Relaxed structures: R-3m RbTmO2(0001) on Pa-3 PtP2(100)

10 cells of RbTmO2(0001) on 3 of PtP2(100), with [1-100] along [010]; the film is strained by +0.7% and −3.1% in the plane and +0.7% along its normal. The learned potential PET-MAD placed the film on the substrate, for up to three pairs of terminations. DFT then relaxed up to 6 Å on each side of the interface, with the rest of the substrate held and the rest of the film rigid, and the same atoms of each slab alone.

The interface (60 O, 96 P, 48 Pt, 30 Rb and 30 Tm atoms), relaxed in r2SCAN+rVV10:
264
Lattice="5.7128 0 0 0 17.1385 0 0 0 57.6" pbc="T T F"
P 5.02 0.727 7.264
P 3.548 3.588 7.269
P 5.02 6.44 7.264
P 3.548 9.301 7.269
P 5.02 12.153 7.264
P 3.548 15.014 7.269
Pt 2.9 0.003 7.947
Pt 5.668 2.86 7.944
Pt 2.9 5.716 7.947
Pt 5.668 8.573 7.944
Pt 2.9 11.429 7.947
Pt 5.668 14.285 7.944
P 2.221 2.241 8.367
P 0.633 5.098 8.369
P 2.221 7.954 8.367
P 0.633 10.811 8.369
P 2.221 13.667 8.367
P 0.633 16.524 8.369
P 5.078 2.217 10.09
P 3.492 5.073 10.092
P 5.078 7.93 10.09
P 3.492 10.786 10.092
P 5.078 13.643 10.09
P 3.492 16.499 10.092
Pt 2.852 2.851 10.702
Pt 0.004 5.709 10.703
Pt 2.852 8.563 10.702
Pt 0.004 11.422 10.703
Pt 2.852 14.276 10.702
Pt 0.004 17.134 10.703
P 2.219 0.636 11.31
P 0.638 3.492 11.309
P 2.219 6.349 11.31
P 0.638 9.205 11.309
P 2.219 12.062 11.31
P 0.638 14.918 11.309
P 5.085 0.628 12.914
P 3.484 3.484 12.914
P 5.085 6.341 12.914
P 3.484 9.197 12.914
P 5.085 12.054 12.914
P 3.484 14.91 12.914
Pt 2.856 0 13.542
Pt 0 2.856 13.542
Pt 2.856 5.713 13.542
Pt 0 8.569 13.542
Pt 2.856 11.426 13.542
Pt 0 14.282 13.542
P 2.228 2.228 14.17
P 0.628 5.085 14.17
P 2.228 7.941 14.17
P 0.628 10.798 14.17
P 2.228 13.654 14.17
P 0.628 16.511 14.17
P 5.085 2.228 15.771
P 3.484 5.085 15.771
P 5.085 7.941 15.771
P 3.484 10.798 15.771
P 5.085 13.654 15.771
P 3.484 16.511 15.771
Pt 0 0 16.399
Pt 2.856 2.856 16.399
Pt 0 5.713 16.399
Pt 2.856 8.569 16.399
Pt 0 11.426 16.399
Pt 2.856 14.282 16.399
P 2.228 0.628 17.027
P 0.628 3.484 17.027
P 2.228 6.341 17.027
P 0.628 9.197 17.027
P 2.228 12.054 17.027
P 0.628 14.91 17.027
P 5.085 0.628 18.627
P 3.484 3.484 18.627
P 5.085 6.341 18.627
P 3.484 9.197 18.627
P 5.085 12.054 18.627
P 3.484 14.91 18.627
Pt 2.856 0 19.255
Pt 0 2.856 19.255
Pt 2.856 5.713 19.255
Pt 0 8.569 19.255
Pt 2.856 11.426 19.255
Pt 0 14.282 19.255
P 2.228 2.228 19.883
P 0.628 5.085 19.883
P 2.228 7.941 19.883
P 0.628 10.798 19.883
P 2.228 13.654 19.883
P 0.628 16.511 19.883
P 5.085 2.228 21.484
P 3.484 5.085 21.484
P 5.085 7.941 21.484
P 3.484 10.798 21.484
P 5.085 13.654 21.484
P 3.484 16.511 21.484
Pt 0 0 22.112
Pt 2.856 2.856 22.112
Pt 0 5.713 22.112
Pt 2.856 8.569 22.112
Pt 0 11.426 22.112
Pt 2.856 14.282 22.112
P 2.228 0.628 22.739
P 0.628 3.484 22.739
P 2.228 6.341 22.739
P 0.628 9.197 22.739
P 2.228 12.054 22.739
P 0.628 14.91 22.739
P 5.08 6.356 24.349
P 3.491 9.213 24.348
P 5.08 12.072 24.348
P 3.49 14.928 24.349
P 5.082 0.645 24.351
P 3.49 3.499 24.35
Pt 2.864 0.012 24.975
Pt 5.709 2.868 24.975
Pt 2.863 5.723 24.973
Pt 5.709 8.58 24.971
Pt 2.863 11.437 24.97
Pt 5.708 14.295 24.972
P 2.23 2.229 25.596
P 0.629 5.085 25.593
P 2.229 7.94 25.588
P 0.631 10.797 25.586
P 2.228 13.654 25.59
P 0.631 16.511 25.595
P 5.097 2.333 27.277
P 3.477 5.19 27.273
P 5.097 8.046 27.271
P 3.478 10.903 27.269
P 5.097 13.76 27.274
P 3.479 16.617 27.276
Pt 0.042 0.089 27.712
Pt 2.821 2.946 27.714
Pt 0.043 5.804 27.708
Pt 2.821 8.66 27.7
Pt 0.04 11.516 27.699
Pt 2.823 14.371 27.705
P 2.187 0.812 28.444
P 0.676 3.67 28.442
P 2.187 6.53 28.439
P 0.683 9.39 28.423
P 2.179 12.243 28.423
P 0.684 15.095 28.431
Rb 4.46 1.796 31.131
Rb 4.266 5.216 31.141
Rb 4.194 8.645 31.144
Rb 4.485 12.093 31.14
Rb 4.093 15.531 31.122
O 5.296 0.083 33.102
O 5.306 3.512 33.109
O 5.29 6.94 33.101
O 5.302 10.365 33.108
O 5.297 13.799 33.102
O 2.559 1.796 33.186
O 2.55 5.229 33.201
O 2.546 8.651 33.213
O 2.558 12.083 33.185
O 2.541 15.51 33.222
Tm 0.576 15.509 34.147
Tm 0.593 1.798 34.164
Tm 0.585 5.227 34.154
Tm 0.58 8.652 34.152
Tm 0.593 12.081 34.166
Tm 3.429 0.088 34.282
Tm 3.431 3.51 34.272
Tm 3.428 6.938 34.289
Tm 3.43 10.37 34.276
Tm 3.429 13.793 34.279
O 1.488 0.09 35.367
O 4.409 1.799 35.412
O 1.494 3.509 35.364
O 4.408 5.223 35.414
O 1.485 6.937 35.368
O 4.407 8.655 35.416
O 1.491 10.372 35.366
O 4.409 12.081 35.411
O 1.488 13.789 35.366
O 4.406 15.509 35.415
Rb 5.302 0.084 37.474
Rb 2.446 1.798 37.474
Rb 5.302 3.511 37.474
Rb 2.446 5.225 37.474
Rb 5.302 6.939 37.474
Rb 2.446 8.653 37.474
Rb 5.302 10.367 37.474
Rb 2.446 12.081 37.474
Rb 5.302 13.794 37.474
Rb 2.446 15.508 37.474
O 3.413 0.084 39.586
O 0.557 1.798 39.586
O 3.413 3.512 39.586
O 0.557 5.226 39.586
O 3.413 6.939 39.586
O 0.557 8.653 39.586
O 3.413 10.367 39.586
O 0.557 12.081 39.586
O 3.413 13.795 39.586
O 0.557 15.509 39.586
Tm 1.494 0.084 40.726
Tm 4.351 1.798 40.726
Tm 1.494 3.511 40.726
Tm 4.351 5.225 40.726
Tm 1.494 6.939 40.726
Tm 4.351 8.653 40.726
Tm 1.494 10.367 40.726
Tm 4.351 12.081 40.726
Tm 1.494 13.795 40.726
Tm 4.351 15.508 40.726
O 5.288 0.084 41.867
O 2.431 1.798 41.867
O 5.288 3.511 41.867
O 2.431 5.225 41.867
O 5.288 6.939 41.867
O 2.431 8.653 41.867
O 5.288 10.367 41.867
O 2.431 12.081 41.867
O 5.288 13.795 41.867
O 2.431 15.508 41.867
Rb 3.398 0.084 43.979
Rb 0.542 1.798 43.979
Rb 3.398 3.511 43.979
Rb 0.542 5.225 43.979
Rb 3.398 6.939 43.979
Rb 0.542 8.653 43.979
Rb 3.398 10.367 43.979
Rb 0.542 12.081 43.979
Rb 3.398 13.794 43.979
Rb 0.542 15.508 43.979
O 4.286 1.796 46.035
O 4.286 5.223 46.035
O 4.286 8.651 46.035
O 4.286 12.079 46.035
O 4.286 15.507 46.035
O 1.497 0.082 46.084
O 1.497 3.509 46.084
O 1.497 6.937 46.084
O 1.497 10.365 46.084
O 1.497 13.793 46.084
Tm 5.267 0.081 47.199
Tm 5.267 3.509 47.199
Tm 5.267 6.936 47.199
Tm 5.267 10.364 47.199
Tm 5.267 13.792 47.199
Tm 2.395 1.795 47.333
Tm 2.395 5.223 47.333
Tm 2.395 8.651 47.333
Tm 2.395 12.079 47.333
Tm 2.395 15.506 47.333
O 0.428 1.796 48.365
O 0.428 5.224 48.365
O 0.428 8.651 48.365
O 0.428 12.079 48.365
O 0.428 15.507 48.365
O 3.395 0.082 48.464
O 3.395 3.51 48.464
O 3.395 6.937 48.464
O 3.395 10.365 48.464
O 3.395 13.793 48.464
Rb 4.385 1.796 50.326
Rb 4.385 5.224 50.326
Rb 4.385 8.652 50.326
Rb 4.385 12.079 50.326
Rb 4.385 15.507 50.326

The strained slab of R-3m RbTmO2(0001) alone (60 O, 30 Rb and 30 Tm atoms), relaxed in r2SCAN+rVV10:
120
Lattice="5.7128 0 0 0 17.1385 0 0 0 33.6" pbc="T T F"
Rb 4.3 1.789 7.344
Rb 4.299 5.218 7.344
Rb 4.299 8.645 7.344
Rb 4.301 12.072 7.344
Rb 4.298 15.499 7.344
O 5.297 0.077 9.128
O 5.298 3.505 9.128
O 5.297 6.933 9.128
O 5.298 10.36 9.128
O 5.298 13.788 9.128
O 2.554 1.791 9.234
O 2.554 5.219 9.234
O 2.554 8.647 9.234
O 2.554 12.074 9.234
O 2.554 15.502 9.235
Tm 0.6 1.791 10.241
Tm 0.6 5.219 10.241
Tm 0.6 8.647 10.241
Tm 0.6 12.074 10.241
Tm 0.599 15.502 10.241
Tm 3.432 0.077 10.367
Tm 3.432 3.505 10.367
Tm 3.432 6.933 10.367
Tm 3.432 10.36 10.367
Tm 3.432 13.788 10.367
O 1.49 0.077 11.414
O 1.49 3.505 11.414
O 1.49 6.933 11.414
O 1.49 10.36 11.415
O 1.49 13.788 11.415
O 4.414 1.791 11.465
O 4.413 5.219 11.465
O 4.413 8.647 11.465
O 4.414 12.074 11.465
O 4.413 15.502 11.465
Rb 5.304 0.077 13.55
Rb 2.447 1.791 13.55
Rb 5.304 3.505 13.55
Rb 2.447 5.219 13.55
Rb 5.304 6.933 13.55
Rb 2.447 8.647 13.55
Rb 5.304 10.36 13.55
Rb 2.447 12.074 13.55
Rb 5.304 13.788 13.55
Rb 2.447 15.502 13.55
O 3.414 0.078 15.662
O 0.558 1.792 15.662
O 3.414 3.505 15.662
O 0.558 5.219 15.662
O 3.414 6.933 15.662
O 0.558 8.647 15.662
O 3.414 10.361 15.662
O 0.558 12.075 15.662
O 3.414 13.788 15.662
O 0.558 15.502 15.662
Tm 1.496 0.077 16.802
Tm 4.352 1.791 16.802
Tm 1.496 3.505 16.802
Tm 4.352 5.219 16.802
Tm 1.496 6.933 16.802
Tm 4.352 8.647 16.802
Tm 1.496 10.36 16.802
Tm 4.352 12.074 16.802
Tm 1.496 13.788 16.802
Tm 4.352 15.502 16.802
O 5.289 0.077 17.943
O 2.433 1.791 17.943
O 5.289 3.505 17.943
O 2.433 5.219 17.943
O 5.289 6.933 17.943
O 2.433 8.647 17.943
O 5.289 10.361 17.943
O 2.433 12.074 17.943
O 5.289 13.788 17.943
O 2.433 15.502 17.943
Rb 3.4 0.077 20.054
Rb 0.543 1.791 20.054
Rb 3.4 3.505 20.054
Rb 0.543 5.219 20.054
Rb 3.4 6.933 20.054
Rb 0.543 8.647 20.054
Rb 3.4 10.36 20.054
Rb 0.543 12.074 20.054
Rb 3.4 13.788 20.054
Rb 0.543 15.502 20.054
O 4.287 1.789 22.11
O 4.287 5.217 22.11
O 4.287 8.645 22.11
O 4.287 12.072 22.11
O 4.287 15.5 22.11
O 1.499 0.075 22.16
O 1.499 3.503 22.16
O 1.499 6.931 22.16
O 1.499 10.358 22.16
O 1.499 13.786 22.16
Tm 5.268 0.075 23.275
Tm 5.268 3.502 23.275
Tm 5.268 6.93 23.275
Tm 5.268 10.358 23.275
Tm 5.268 13.786 23.275
Tm 2.396 1.789 23.408
Tm 2.396 5.217 23.408
Tm 2.396 8.644 23.408
Tm 2.396 12.072 23.408
Tm 2.396 15.5 23.408
O 0.43 1.79 24.44
O 0.43 5.217 24.44
O 0.43 8.645 24.44
O 0.43 12.073 24.44
O 0.43 15.5 24.44
O 3.396 0.075 24.539
O 3.396 3.503 24.539
O 3.396 6.931 24.539
O 3.396 10.359 24.539
O 3.396 13.786 24.539
Rb 4.387 1.79 26.402
Rb 4.387 5.217 26.402
Rb 4.387 8.645 26.402
Rb 4.387 12.073 26.402
Rb 4.387 15.501 26.402
